Relaxed structures from a DFT study of SiH2Cl adsorbed on Mo/Si-terminated tetragonal MoSi2(110)

They can include metastable forms and reference structures, such as a clean host or a free molecule. Learned potentials proposed many of the starting structures, and made any amorphous part.

A slab (ClH2Mo28Si57), relaxed in rev-vdW-DF2 with the first 42 atoms held:
88
Lattice="12.0174 0 0 -6.0044 10.4182 0 0 0 22.5" pbc="T T F"
Si 10.746 0.245 6
Mo 8.155 0.744 6
Si 5.564 1.243 6
Si 3.021 1.733 6
Mo 0.43 2.232 6
Si 9.857 2.732 6
Si 7.314 3.222 6
Mo 4.723 3.721 6
Si 2.132 4.22 6
Si -0.411 4.71 6
Mo -3.002 5.209 6
Si 6.424 5.708 6
Si 3.881 6.198 6
Mo 1.29 6.697 6
Si -1.301 7.197 6
Si -3.844 7.686 6
Mo 5.583 8.186 6
Si 2.992 8.685 6
Si 0.449 9.175 6
Mo -2.142 9.674 6
Si -4.733 10.173 6
Mo 0 0 8.274
Si 9.426 0.499 8.274
Si 6.884 0.989 8.274
Mo 4.293 1.488 8.274
Si 1.702 1.988 8.274
Si -0.841 2.477 8.274
Mo 8.585 2.977 8.274
Si 5.994 3.476 8.274
Si 3.451 3.966 8.274
Mo 0.86 4.465 8.274
Si -1.731 4.964 8.274
Si 7.744 5.454 8.274
Mo 5.153 5.953 8.274
Si 2.562 6.452 8.274
Si 0.019 6.942 8.274
Mo -2.572 7.441 8.274
Si 6.854 7.941 8.274
Si 4.312 8.431 8.274
Mo 1.721 8.93 8.274
Si -0.871 9.429 8.274
Si -3.413 9.919 8.274
Mo 8.156 0.745 10.504
Mo 4.729 3.722 10.509
Mo 9.007 5.21 10.51
Mo 1.286 6.697 10.522
Mo 5.577 8.18 10.503
Mo -2.141 9.672 10.509
Si 10.744 0.242 10.571
Si 5.571 1.24 10.558
Si 3.026 1.739 10.579
Mo 0.44 2.247 10.583
Si 9.857 2.735 10.572
Si 7.308 3.221 10.564
Si 2.146 4.22 10.578
Si -0.424 4.72 10.565
Si 6.423 5.709 10.563
Si 3.874 6.198 10.571
Si -1.301 7.197 10.572
Si -3.848 7.687 10.563
Si 2.995 8.686 10.563
Si 0.447 9.177 10.561
Si -4.735 10.169 10.577
Mo 4.315 1.48 12.71
Mo 8.574 2.976 12.715
Mo 5.154 5.955 12.716
Mo -2.579 7.443 12.722
Mo 1.718 8.936 12.711
Mo 5.996 10.382 12.728
Si 9.394 0.498 12.816
Si 6.908 0.992 12.807
Si -0.878 2.463 12.839
Si 5.973 3.479 12.824
Si 3.498 3.955 12.828
Mo 0.845 4.519 12.777
Si -1.779 4.981 12.828
Si 7.761 5.45 12.81
Si 2.535 6.474 12.841
Si 0.039 6.958 12.83
Si 6.821 7.942 12.804
Si 4.327 8.408 12.806
Si -0.883 9.427 12.803
Si -3.374 9.89 12.818
Si 1.74 1.853 12.967
H 0.685 4.674 14.604
Si 1.091 3.046 14.865
H 0.013 2.593 15.788
Cl 2.747 3.38 16.134

A slab (ClH2Mo28Si57), relaxed in rev-vdW-DF2 with the first 42 atoms held:
88
Lattice="12.0174 0 0 -6.0044 10.4182 0 0 0 22.5" pbc="T T F"
Si 10.746 0.245 6
Mo 8.155 0.744 6
Si 5.564 1.243 6
Si 3.021 1.733 6
Mo 0.43 2.232 6
Si 9.857 2.732 6
Si 7.314 3.222 6
Mo 4.723 3.721 6
Si 2.132 4.22 6
Si -0.411 4.71 6
Mo -3.002 5.209 6
Si 6.424 5.708 6
Si 3.881 6.198 6
Mo 1.29 6.697 6
Si -1.301 7.197 6
Si -3.844 7.686 6
Mo 5.583 8.186 6
Si 2.992 8.685 6
Si 0.449 9.175 6
Mo -2.142 9.674 6
Si -4.733 10.173 6
Mo 0 0 8.274
Si 9.426 0.499 8.274
Si 6.884 0.989 8.274
Mo 4.293 1.488 8.274
Si 1.702 1.988 8.274
Si -0.841 2.477 8.274
Mo 8.585 2.977 8.274
Si 5.994 3.476 8.274
Si 3.451 3.966 8.274
Mo 0.86 4.465 8.274
Si -1.731 4.964 8.274
Si 7.744 5.454 8.274
Mo 5.153 5.953 8.274
Si 2.562 6.452 8.274
Si 0.019 6.942 8.274
Mo -2.572 7.441 8.274
Si 6.854 7.941 8.274
Si 4.312 8.431 8.274
Mo 1.721 8.93 8.274
Si -0.871 9.429 8.274
Si -3.413 9.919 8.274
Mo 8.156 0.743 10.523
Mo 0.433 2.224 10.502
Mo 4.726 3.721 10.505
Mo -3.002 5.208 10.513
Mo 5.587 8.184 10.506
Mo -2.148 9.68 10.508
Si 10.745 0.246 10.571
Si 5.569 1.244 10.574
Si 3.022 1.736 10.561
Si 9.863 2.733 10.56
Si 7.314 3.223 10.562
Si 2.132 4.217 10.568
Si -0.412 4.706 10.582
Si 6.429 5.704 10.562
Si 3.882 6.201 10.572
Mo 1.286 6.714 10.585
Si -1.304 7.204 10.581
Si -3.851 7.688 10.559
Si 3.005 8.69 10.565
Si 0.436 9.181 10.576
Si -4.73 10.172 10.564
Mo 4.29 1.497 12.722
Mo 8.587 2.975 12.71
Mo 0.867 4.422 12.728
Mo 5.162 5.944 12.717
Mo -2.595 7.451 12.711
Mo -5.998 10.417 12.715
Si 9.408 0.521 12.828
Si 6.912 1.002 12.847
Si 1.683 1.972 12.8
Si -0.808 2.47 12.803
Si 5.975 3.472 12.8
Si 3.476 3.958 12.805
Si -1.785 4.947 12.835
Si 7.761 5.456 12.817
Si 2.592 6.432 12.844
Si 6.829 7.936 12.814
Si 4.362 8.431 12.826
Mo 1.751 8.977 12.776
Si -0.913 9.436 12.819
Si -3.392 9.923 12.813
Si -0.07 6.825 12.972
H 1.956 9.053 14.604
Si 0.968 7.7 14.867
H 1.798 6.88 15.793
Cl -0.443 8.638 16.129

A slab (ClH2Mo28Si57), relaxed in rev-vdW-DF2 with the first 42 atoms held:
88
Lattice="12.0174 0 0 -6.0044 10.4182 0 0 0 22.5" pbc="T T F"
Si 10.746 0.245 6
Mo 8.155 0.744 6
Si 5.564 1.243 6
Si 3.021 1.733 6
Mo 0.43 2.232 6
Si 9.857 2.732 6
Si 7.314 3.222 6
Mo 4.723 3.721 6
Si 2.132 4.22 6
Si -0.411 4.71 6
Mo -3.002 5.209 6
Si 6.424 5.708 6
Si 3.881 6.198 6
Mo 1.29 6.697 6
Si -1.301 7.197 6
Si -3.844 7.686 6
Mo 5.583 8.186 6
Si 2.992 8.685 6
Si 0.449 9.175 6
Mo -2.142 9.674 6
Si -4.733 10.173 6
Mo 0 0 8.274
Si 9.426 0.499 8.274
Si 6.884 0.989 8.274
Mo 4.293 1.488 8.274
Si 1.702 1.988 8.274
Si -0.841 2.477 8.274
Mo 8.585 2.977 8.274
Si 5.994 3.476 8.274
Si 3.451 3.966 8.274
Mo 0.86 4.465 8.274
Si -1.731 4.964 8.274
Si 7.744 5.454 8.274
Mo 5.153 5.953 8.274
Si 2.562 6.452 8.274
Si 0.019 6.942 8.274
Mo -2.572 7.441 8.274
Si 6.854 7.941 8.274
Si 4.312 8.431 8.274
Mo 1.721 8.93 8.274
Si -0.871 9.429 8.274
Si -3.413 9.919 8.274
Si 10.769 0.242 10.53
Mo 8.154 0.742 10.506
Si 5.541 1.25 10.531
Mo 0.435 2.235 10.515
Mo 4.718 3.726 10.513
Mo 9.013 5.191 10.541
Mo 1.293 6.716 10.532
Mo 5.585 8.186 10.518
Mo -2.142 9.672 10.523
Si 3.013 1.738 10.568
Si 9.867 2.727 10.572
Si 7.302 3.22 10.571
Si 2.129 4.229 10.569
Si -0.412 4.714 10.579
Si 6.426 5.706 10.58
Si 3.881 6.203 10.572
Si -1.302 7.192 10.576
Si -3.842 7.678 10.576
Si 2.993 8.685 10.582
Si 0.447 9.174 10.584
Si -4.722 10.171 10.568
Mo 0.013 0.011 12.709
Si 9.507 0.499 12.698
Si 6.812 1.018 12.698
Mo 4.286 1.501 12.711
Mo 0.864 4.481 12.725
Mo 5.151 5.958 12.728
Mo -2.575 7.424 12.73
Si 1.669 2 12.833
Si -0.801 2.485 12.849
Mo 8.566 2.878 12.769
Si 5.956 3.49 12.843
Si 3.467 3.969 12.826
Si 2.539 6.47 12.839
Si 0.052 6.95 12.838
Si 6.83 7.947 12.836
Si 4.353 8.429 12.83
Mo 1.733 8.99 12.778
Si -0.914 9.427 12.839
Si -3.375 9.912 12.843
Si -1.779 4.94 12.875
Si 7.778 5.417 12.875
Si 8.391 1.92 15.111
Cl 1.93 10.006 15.225
H 9.587 1.802 16.015
H 7.243 2.257 16.024

A slab (ClH2Mo28Si57), relaxed in rev-vdW-DF2 with the first 42 atoms held:
88
Lattice="12.0174 0 0 -6.0044 10.4182 0 0 0 22.5" pbc="T T F"
Si 10.746 0.245 6
Mo 8.155 0.744 6
Si 5.564 1.243 6
Si 3.021 1.733 6
Mo 0.43 2.232 6
Si 9.857 2.732 6
Si 7.314 3.222 6
Mo 4.723 3.721 6
Si 2.132 4.22 6
Si -0.411 4.71 6
Mo -3.002 5.209 6
Si 6.424 5.708 6
Si 3.881 6.198 6
Mo 1.29 6.697 6
Si -1.301 7.197 6
Si -3.844 7.686 6
Mo 5.583 8.186 6
Si 2.992 8.685 6
Si 0.449 9.175 6
Mo -2.142 9.674 6
Si -4.733 10.173 6
Mo 0 0 8.274
Si 9.426 0.499 8.274
Si 6.884 0.989 8.274
Mo 4.293 1.488 8.274
Si 1.702 1.988 8.274
Si -0.841 2.477 8.274
Mo 8.585 2.977 8.274
Si 5.994 3.476 8.274
Si 3.451 3.966 8.274
Mo 0.86 4.465 8.274
Si -1.731 4.964 8.274
Si 7.744 5.454 8.274
Mo 5.153 5.953 8.274
Si 2.562 6.452 8.274
Si 0.019 6.942 8.274
Mo -2.572 7.441 8.274
Si 6.854 7.941 8.274
Si 4.312 8.431 8.274
Mo 1.721 8.93 8.274
Si -0.871 9.429 8.274
Si -3.413 9.919 8.274
Mo 8.158 0.736 10.502
Mo 0.433 2.232 10.505
Mo 4.722 3.72 10.513
Mo 1.294 6.696 10.506
Mo 5.577 8.191 10.508
Mo -2.142 9.672 10.523
Si 10.747 0.248 10.561
Si 5.57 1.244 10.56
Si 3.022 1.734 10.562
Si 9.857 2.728 10.568
Si 7.312 3.217 10.582
Si 2.136 4.215 10.562
Si -0.411 4.712 10.572
Mo -3.006 5.225 10.585
Si 6.421 5.716 10.58
Si 3.874 6.199 10.559
Si -1.287 7.201 10.565
Si -3.857 7.692 10.577
Si 2.995 8.684 10.564
Si 0.448 9.175 10.571
Si -4.728 10.173 10.574
Mo -0.003 0.008 12.721
Mo 4.295 1.486 12.71
Mo 8.592 2.934 12.728
Mo 0.87 4.456 12.717
Mo 5.131 5.962 12.711
Mo 1.727 8.929 12.716
Si 9.408 0.484 12.799
Si 6.917 0.982 12.803
Si 1.683 1.984 12.8
Si -0.815 2.469 12.806
Si 5.939 3.458 12.836
Si 3.469 3.967 12.817
Si -1.699 4.943 12.844
Si 2.536 6.448 12.814
Si 0.069 6.943 12.827
Mo -2.542 7.488 12.776
Si 6.811 7.947 12.819
Si 4.333 8.434 12.813
Si -0.889 9.45 12.828
Si -3.385 9.932 12.848
Si 7.655 5.336 12.963
H -2.344 7.565 14.605
Si -3.325 6.205 14.862
H -2.497 5.39 15.795
Cl 7.262 7.124 16.118

A slab (ClH2Mo28Si57), relaxed in rev-vdW-DF2 with the first 42 atoms held:
88
Lattice="12.0174 0 0 -6.0044 10.4182 0 0 0 22.5" pbc="T T F"
Si 10.746 0.245 6
Mo 8.155 0.744 6
Si 5.564 1.243 6
Si 3.021 1.733 6
Mo 0.43 2.232 6
Si 9.857 2.732 6
Si 7.314 3.222 6
Mo 4.723 3.721 6
Si 2.132 4.22 6
Si -0.411 4.71 6
Mo -3.002 5.209 6
Si 6.424 5.708 6
Si 3.881 6.198 6
Mo 1.29 6.697 6
Si -1.301 7.197 6
Si -3.844 7.686 6
Mo 5.583 8.186 6
Si 2.992 8.685 6
Si 0.449 9.175 6
Mo -2.142 9.674 6
Si -4.733 10.173 6
Mo 0 0 8.274
Si 9.426 0.499 8.274
Si 6.884 0.989 8.274
Mo 4.293 1.488 8.274
Si 1.702 1.988 8.274
Si -0.841 2.477 8.274
Mo 8.585 2.977 8.274
Si 5.994 3.476 8.274
Si 3.451 3.966 8.274
Mo 0.86 4.465 8.274
Si -1.731 4.964 8.274
Si 7.744 5.454 8.274
Mo 5.153 5.953 8.274
Si 2.562 6.452 8.274
Si 0.019 6.942 8.274
Mo -2.572 7.441 8.274
Si 6.854 7.941 8.274
Si 4.312 8.431 8.274
Mo 1.721 8.93 8.274
Si -0.871 9.429 8.274
Si -3.413 9.919 8.274
Mo 8.16 0.746 10.51
Mo 0.431 2.248 10.534
Mo 4.73 3.719 10.535
Si -0.424 4.712 10.54
Mo 9.011 5.209 10.506
Mo 1.286 6.682 10.537
Mo 5.588 8.191 10.506
Mo -2.137 9.665 10.507
Si 10.747 0.246 10.562
Si 5.566 1.237 10.564
Si 3.026 1.735 10.577
Si 9.859 2.731 10.573
Si 7.312 3.221 10.564
Si 2.155 4.215 10.614
Si 6.424 5.713 10.566
Si 3.885 6.195 10.577
Si -1.299 7.193 10.572
Si -3.846 7.686 10.563
Si 2.996 8.684 10.564
Si 0.449 9.175 10.566
Si -4.727 10.175 10.561
Mo 4.3 1.46 12.717
Mo 8.586 2.979 12.722
Mo 5.158 5.981 12.72
Mo -2.574 7.435 12.718
Mo 1.725 8.94 12.717
Mo -6.001 10.412 12.71
Si 9.408 0.506 12.807
Si 6.904 0.981 12.799
Si 1.689 1.972 12.83
Si -0.827 2.451 12.845
Si 6.011 3.475 12.83
Mo 0.817 4.467 12.796
Si -1.755 4.959 12.801
Si 7.763 5.459 12.807
Si 2.551 6.476 12.828
Si 0.033 6.97 12.834
Si 6.834 7.946 12.806
Si 4.334 8.44 12.807
Si -0.889 9.424 12.812
Si -3.393 9.909 12.804
Si 3.587 3.928 13.12
H 0.545 4.582 14.621
Si 2.184 4.315 14.952
H 2.519 5.489 15.814
Cl 1.994 2.681 16.255
